Relaxed surfaces of NiMoN2 (P63/mmc)

Miller indices refer to the conventional cell with roughly a = 2.9 Å, c = 10.6 Å. A slab's termination, or an adsorbate's site, needn't be the most stable one. Unless it was free, the lattice is the bulk crystal's, which may come from another functional.

A (11-24) slab (24 Mo, 48 N and 24 Ni atoms), relaxed in r2SCAN:
96
Lattice="4.9732 0 0 0 12.0309 0 0 0 29.705" pbc="T T F"
N 3.651 1.788 7.458
N 1.322 7.806 7.458
Ni 1.976 1.104 7.915
Ni 2.996 7.121 7.916
Mo 4.665 3.203 8.03
Mo 0.309 9.221 8.03
Ni 4.572 0.361 8.171
N 3.889 5.287 8.243
Ni 0.401 6.379 8.171
N 1.083 11.299 8.24
N 1.512 2.827 8.312
N 3.461 8.845 8.311
Mo 2.382 4.394 9.214
Mo 2.591 10.41 9.213
N 3.408 0.153 9.833
N 1.565 6.168 9.834
N 4.004 3.202 9.856
N 0.969 9.218 9.856
Ni 2.48 1.989 10.447
Mo 4.911 5.072 10.438
Ni 2.493 8.005 10.448
Mo 0.062 11.088 10.438
N 0.894 0.833 11.113
N 1.58 3.892 11.059
N 4.079 6.849 11.113
N 3.393 9.908 11.059
Ni 4.95 2.662 11.598
Ni 0.023 8.678 11.598
Mo 2.432 5.733 11.721
Mo 2.541 11.748 11.721
N 3.347 1.538 12.34
N 4.093 4.591 12.327
N 1.626 7.553 12.341
N 0.879 10.606 12.327
Mo 0.055 0.397 12.964
Ni 2.471 3.416 12.967
Mo 4.918 6.413 12.964
Ni 2.502 9.431 12.967
N 0.861 2.225 13.605
N 1.62 5.267 13.588
N 4.112 8.24 13.605
N 3.353 11.282 13.588
Mo 2.526 1.088 14.228
Ni 4.97 4.071 14.182
Mo 2.447 7.103 14.228
Ni 0.003 10.087 14.182
N 3.346 2.915 14.853
N 4.114 5.958 14.852
N 1.627 8.93 14.853
N 0.859 11.973 14.852
Mo 0.04 1.769 15.477
Ni 2.49 4.801 15.523
Mo 4.934 7.785 15.477
Ni 2.484 10.817 15.523
N 3.348 0.632 16.1
N 0.867 3.606 16.117
N 1.626 6.648 16.1
N 4.107 9.622 16.117
Mo 2.542 2.46 16.741
Ni 0.016 5.457 16.738
Mo 2.432 8.475 16.741
Ni 4.958 11.472 16.738
N 0.86 1.319 17.364
N 3.366 4.282 17.378
N 4.113 7.335 17.365
N 1.607 10.297 17.378
Mo 0.055 3.139 17.984
Mo 4.918 9.155 17.984
Ni 2.464 0.195 18.107
Ni 2.51 6.21 18.107
N 3.381 2.024 18.592
N 0.907 4.98 18.646
N 1.593 8.04 18.592
N 4.067 10.996 18.646
Ni 4.967 0.868 19.257
Mo 2.549 3.8 19.267
Ni 0.007 6.884 19.258
Mo 2.424 9.816 19.267
N 3.456 5.671 19.849
N 1.518 11.685 19.849
N 0.922 2.704 19.871
N 4.052 8.72 19.872
Mo 0.105 4.478 20.491
Mo 4.869 10.493 20.492
N 3.999 0.028 21.394
N 0.975 6.045 21.393
Ni 2.086 2.494 21.534
N 3.57 3.586 21.462
Ni 2.888 8.512 21.534
N 1.403 9.604 21.465
Mo 2.795 5.669 21.675
Mo 2.178 11.683 21.675
Ni 4.463 1.752 21.789
Ni 0.511 7.768 21.79
N 1.164 1.066 22.247
N 3.808 7.084 22.247

A (11-24) slab (24 Mo, 48 N and 24 Ni atoms), relaxed in r2SCAN with the first 40 atoms held:
96
Lattice="4.9732 0 0 0 12.0309 0 0 0 29.0722" pbc="T T F"
Mo 2.487 1.088 11.704
Ni 0 4.081 11.677
Mo 2.486 7.103 11.704
Ni 0 10.096 11.677
N 3.315 2.915 12.337
N 4.145 5.958 12.329
N 1.659 8.93 12.337
N 0.828 11.973 12.329
Mo 0 1.769 12.962
Ni 2.487 4.792 12.989
Mo 0 7.785 12.962
Ni 2.487 10.807 12.989
N 3.315 0.62 13.58
N 0.828 3.602 13.605
N 1.659 6.636 13.58
N 4.145 9.617 13.605
Mo 2.487 2.453 14.224
Ni 0 5.446 14.196
Mo 2.486 8.468 14.224
Ni 0 11.461 14.196
N 0.828 1.307 14.849
N 4.145 7.323 14.849
N 3.315 4.28 14.856
N 1.659 10.295 14.856
Ni 2.487 0.141 15.509
Mo 0 3.134 15.481
Ni 2.487 6.157 15.509
Mo 0 9.15 15.481
N 3.315 1.985 16.1
N 0.828 4.967 16.125
N 1.659 8.001 16.1
N 4.145 10.982 16.125
Ni 0 0.795 16.716
Mo 2.487 3.818 16.743
Ni 0 6.811 16.716
Mo 2.486 9.833 16.743
N 0.828 2.672 17.368
N 3.315 5.645 17.376
N 4.145 8.688 17.368
N 1.659 11.66 17.376
N 4.176 3.387 7.19
N 0.797 9.402 7.19
N 3.487 0.082 7.459
N 1.486 6.097 7.459
Ni 3.24 1.926 7.835
Ni 1.733 7.941 7.835
Ni 0.6 2.368 7.882
Ni 4.372 8.383 7.881
Mo 0.103 4.812 8.063
Mo 4.871 10.826 8.063
N 0.895 0.702 8.575
N 4.078 6.718 8.575
N 1.513 3.742 8.743
N 3.46 9.757 8.743
Mo 2.462 5.73 9.171
Mo 2.512 11.745 9.171
N 3.314 1.505 9.815
N 1.659 7.52 9.815
N 4.082 4.635 9.857
N 0.891 10.65 9.857
Ni 2.457 3.384 10.422
Ni 2.516 9.399 10.423
Mo 0.016 0.44 10.45
Mo 4.957 6.455 10.45
N 0.837 2.213 11.13
N 1.642 5.278 11.074
N 4.136 8.229 11.13
N 3.332 11.294 11.074
Ni 2.484 1.517 18.046
Mo 4.952 4.491 17.997
Ni 2.489 7.533 18.046
Mo 0.021 10.507 17.997
N 3.299 3.365 18.596
N 1.674 9.381 18.596
N 4.192 0.317 18.697
N 0.781 6.332 18.697
Ni 4.949 2.157 19.184
Ni 0.025 8.172 19.184
Mo 2.454 5.18 19.27
Mo 2.519 11.196 19.27
N 0.767 4.002 19.921
N 4.207 10.017 19.921
N 1.721 1.077 19.985
N 3.253 7.092 19.985
Mo 4.942 5.822 20.539
Mo 0.031 11.838 20.539
Ni 2.26 2.95 20.57
Ni 2.714 8.965 20.57
N 3.274 4.751 21.187
N 1.699 10.767 21.188
Ni 4.54 3.14 21.366
Ni 0.434 9.156 21.366
Mo 2.638 0.545 21.65
N 4.405 1.315 21.689
Mo 2.336 6.56 21.65
N 0.568 7.331 21.688

A (10-12) slab (24 Mo, 48 N and 24 Ni atoms), relaxed in r2SCAN with the first 40 atoms held:
96
Lattice="5.731 0 0 0 11.6889 0 0 0 28.082" pbc="T T F"
N 2.861 5.293 11.611
N 5.726 5.293 11.611
Ni 1.463 3.729 11.791
Ni 4.328 3.729 11.791
Ni 2.836 9.573 11.791
Ni 5.701 9.573 11.791
N 2.861 2.164 11.97
N 5.726 2.164 11.97
N 2.861 7.655 12.722
N 5.726 7.655 12.722
Mo 2.864 0.277 12.916
Mo 5.73 0.277 12.916
Mo 1.434 6.122 12.916
Mo 4.299 6.122 12.916
N 1.438 10.433 13.11
N 4.303 10.433 13.11
N 1.438 4.235 13.862
N 4.303 4.235 13.862
Ni 2.836 2.671 14.041
Ni 5.701 2.671 14.041
Ni 1.463 8.515 14.041
Ni 4.328 8.515 14.041
N 1.438 1.106 14.22
N 4.303 1.106 14.22
N 1.438 6.597 14.972
N 4.303 6.597 14.972
Mo 2.864 5.064 15.166
Mo 5.73 5.064 15.166
Mo 1.434 10.908 15.166
Mo 4.299 10.908 15.166
N 2.861 9.375 15.36
N 5.726 9.375 15.36
N 2.861 3.177 16.112
N 5.726 3.177 16.112
Ni 1.463 1.613 16.291
Ni 4.328 1.613 16.291
Ni 2.836 7.457 16.291
Ni 5.701 7.457 16.291
N 2.861 0.048 16.471
N 5.726 0.048 16.471
N 2.654 4.037 7.265
N 5.565 9.11 7.397
N 5.644 4.356 7.79
Ni 1.517 5.355 7.799
Ni 3.949 5.17 7.972
Ni 5.272 10.871 8.024
Ni 2.974 11.618 8.158
N 2.606 9.802 8.309
N 4.497 0.956 8.487
N 1.589 1.149 8.46
Mo 0.086 2.461 8.475
Mo 2.965 2.676 8.489
Mo 1.27 8.422 8.463
Mo 4.115 8.573 8.579
N 1.343 6.533 9.239
N 4.236 6.589 9.212
Ni 5.697 4.74 9.688
Ni 1.4 10.642 9.74
N 4.373 3.145 9.846
N 1.459 3.249 9.818
N 1.367 8.727 10.484
N 4.215 8.738 10.526
Mo 2.81 7.131 10.634
Mo 5.665 7.21 10.628
Mo 4.343 1.249 10.669
Mo 1.467 1.347 10.675
N 0.061 11.511 10.876
N 2.855 11.511 10.92
N 2.926 5.519 17.206
N 5.721 5.519 17.162
Mo 4.332 3.994 17.407
Mo 1.477 4.092 17.413
Mo 5.675 9.899 17.448
Mo 2.799 9.82 17.454
N 1.35 8.292 17.556
N 4.232 8.303 17.598
N 1.508 2.197 18.236
N 4.325 2.093 18.264
Ni 4.266 6.388 18.342
Ni 2.832 0.601 18.394
N 4.208 10.497 18.843
N 1.371 10.441 18.87
Mo 1.249 8.457 19.503
Mo 0.1 2.665 19.593
Mo 2.951 2.88 19.607
N 4.455 4.192 19.622
N 1.632 4.385 19.595
Mo 4.135 8.607 19.619
N 5.472 7.228 19.773
Ni 0.109 5.412 19.923
Ni 1.082 0.171 20.11
Ni 2.407 6.159 20.057
N 2.778 0.985 20.292
Ni 4.383 11.675 20.283
N 2.699 7.921 20.686
N 5.519 1.305 20.817

A (10-14) slab (24 Mo, 48 N and 24 Ni atoms, net moment 0.5 μB), relaxed in r2SCAN with the first 32 atoms held:
96
Lattice="5.731 0 0 0 14.52 0 0 0 24.2669" pbc="T T F"
N 2.861 2.112 10.937
N 5.726 2.112 10.937
N 1.438 5.717 10.913
N 4.303 5.717 10.913
Ni 2.836 0 11.228
Ni 5.701 0 11.228
Mo 1.434 3.63 11.228
Mo 4.299 3.63 11.228
Ni 2.836 7.26 11.228
Ni 5.701 7.26 11.228
Mo 1.434 10.89 11.227
Mo 4.299 10.89 11.227
N 1.438 8.803 11.542
N 4.303 8.803 11.542
N 2.861 12.408 11.518
N 5.726 12.408 11.518
N 1.438 0.409 12.749
N 4.303 0.409 12.749
N 2.861 4.014 12.725
N 5.726 4.014 12.725
Mo 2.864 1.926 13.039
Mo 5.73 1.926 13.039
Ni 1.463 5.557 13.039
Ni 4.328 5.557 13.039
Mo 2.864 9.187 13.039
Mo 5.73 9.187 13.039
Ni 1.463 12.817 13.039
Ni 4.328 12.817 13.039
N 1.438 10.704 13.33
N 4.303 10.704 13.33
N 2.861 7.1 13.354
N 5.726 7.1 13.354
N 2.803 0.235 6.435
N 0.011 5.974 7.313
N 2.876 5.97 7.313
N 1.454 9.186 7.421
N 4.321 9.181 7.414
Ni 2.807 1.877 7.465
N 5.604 1.135 7.565
Ni 2.864 10.483 7.624
Ni 5.728 10.482 7.626
Mo 1.365 14.322 7.641
Mo 4.25 14.263 7.615
Mo 1.434 7.227 7.72
Mo 4.294 7.231 7.721
N 1.405 12.287 7.913
N 4.279 12.258 7.908
Ni 0.125 2.913 7.988
N 1.443 3.834 9.119
N 4.344 3.813 9.12
N 0.001 7.497 9.227
N 2.87 7.49 9.227
Ni 4.241 1.721 9.412
Mo 0.006 5.339 9.387
Mo 2.874 5.313 9.366
Mo 2.84 12.61 9.395
Mo 5.713 12.595 9.404
Ni 1.488 1.701 9.523
Ni 1.473 9.02 9.469
Ni 4.339 9.019 9.472
N 2.861 10.535 9.733
N 5.729 10.525 9.735
N 1.412 14.17 9.684
N 4.275 14.151 9.673
N 1.435 2.291 14.532
N 4.303 2.281 14.534
N 0.02 13.167 14.583
N 2.889 13.186 14.594
Ni 5.676 11.115 14.744
Ni 2.825 3.798 14.795
Ni 5.691 3.796 14.798
Mo 1.451 0.222 14.863
Mo 4.324 0.207 14.872
Mo 1.426 7.477 14.879
Mo 4.29 7.503 14.901
Ni 2.923 11.096 14.855
N 1.431 5.32 15.04
N 4.293 5.326 15.04
N 2.82 9.004 15.147
N 5.721 8.982 15.148
Ni 1.308 9.903 16.279
N 0.028 0.53 16.354
N 2.884 0.559 16.359
Mo 2.87 5.586 16.546
Mo 5.73 5.59 16.547
Ni 1.436 2.334 16.641
Ni 4.3 2.333 16.643
Mo 0.067 13.015 16.626
N 1.56 11.682 16.702
Mo 2.913 13.073 16.651
N 5.71 3.63 16.846
Ni 4.357 10.94 16.802
N 2.843 3.635 16.853
N 1.421 6.843 16.954
N 4.288 6.846 16.954
N 4.361 12.581 17.832

A (10-10) slab (24 Mo, 48 N and 24 Ni atoms), relaxed in r2SCAN with the first 36 atoms held:
96
Lattice="5.731 0 0 0 10.5782 0 0 0 29.4997" pbc="T T F"
N 1.438 6.629 12.263
N 4.303 6.629 12.263
N 1.438 9.239 12.263
N 4.303 9.239 12.263
Ni 2.836 0 13.091
Ni 5.701 0 13.091
Mo 2.864 2.645 13.091
Mo 5.73 2.645 13.091
Ni 2.836 5.289 13.091
Ni 5.701 5.289 13.091
Mo 2.864 7.934 13.091
Mo 5.73 7.934 13.091
N 1.438 1.34 13.919
N 4.303 1.34 13.919
N 1.438 3.949 13.919
N 4.303 3.949 13.919
N 2.861 6.629 14.75
N 5.726 6.629 14.75
N 2.861 9.239 14.75
N 5.726 9.239 14.75
Ni 1.463 0 15.578
Ni 4.328 0 15.578
Mo 1.434 2.645 15.578
Mo 4.299 2.645 15.578
Ni 1.463 5.289 15.578
Ni 4.328 5.289 15.578
Mo 1.434 7.934 15.578
Mo 4.299 7.934 15.578
N 2.861 1.34 16.406
N 5.726 1.34 16.406
N 2.861 3.949 16.406
N 5.726 3.949 16.406
N 1.438 6.629 17.236
N 4.303 6.629 17.236
N 1.438 9.239 17.236
N 4.303 9.239 17.236
N 1.442 7.235 7.1
N 4.308 8.632 7.1
N 1.445 1.381 7.52
N 4.31 3.908 7.52
Mo 2.864 2.643 8.146
Mo 5.73 2.646 8.146
Mo 0.01 7.934 8.078
Mo 2.876 7.933 8.078
Ni 2.641 0.148 8.468
Ni 0.25 0.152 8.466
Ni 3.115 5.137 8.466
Ni 5.507 5.141 8.468
N 4.304 1.379 8.911
N 1.439 3.91 8.91
N 0.016 6.626 9.701
N 2.866 6.619 9.703
N 0.001 9.248 9.703
N 2.882 9.241 9.701
Ni 4.318 0.001 10.611
Mo 1.431 2.639 10.621
Mo 4.297 2.65 10.621
Ni 1.453 5.288 10.611
Mo 1.442 7.935 10.584
Mo 4.308 7.932 10.584
Ni 4.312 5.298 10.665
Ni 1.447 10.569 10.665
N 0.011 1.337 11.415
N 2.842 1.337 11.419
N 2.876 3.952 11.415
N 5.707 3.952 11.419
Ni 2.807 0.004 18.126
Mo 2.864 2.644 18.053
Mo 5.73 2.645 18.053
Ni 5.673 5.285 18.126
Mo 2.863 7.933 18.051
Mo 5.729 7.935 18.051
Ni 2.879 5.292 18.165
Ni 0.014 10.575 18.165
N 1.43 1.39 18.856
N 4.303 1.353 18.898
N 1.438 3.936 18.898
N 4.295 3.899 18.856
N 0.054 6.647 19.726
N 2.791 6.647 19.723
N 2.919 9.22 19.726
N 5.656 9.22 19.723
Ni 4.292 0.06 20.461
Ni 1.426 5.229 20.461
Mo 4.294 7.72 20.541
Mo 1.429 8.147 20.541
Mo 1.437 2.569 20.572
Mo 4.302 2.72 20.572
N 2.836 1.316 21.284
N 5.723 1.301 21.284
N 2.857 3.988 21.284
N 5.702 3.972 21.284
Ni 1.4 0.325 21.991
Ni 4.265 4.964 21.992
N 4.305 6.779 22.045
N 1.44 9.089 22.045
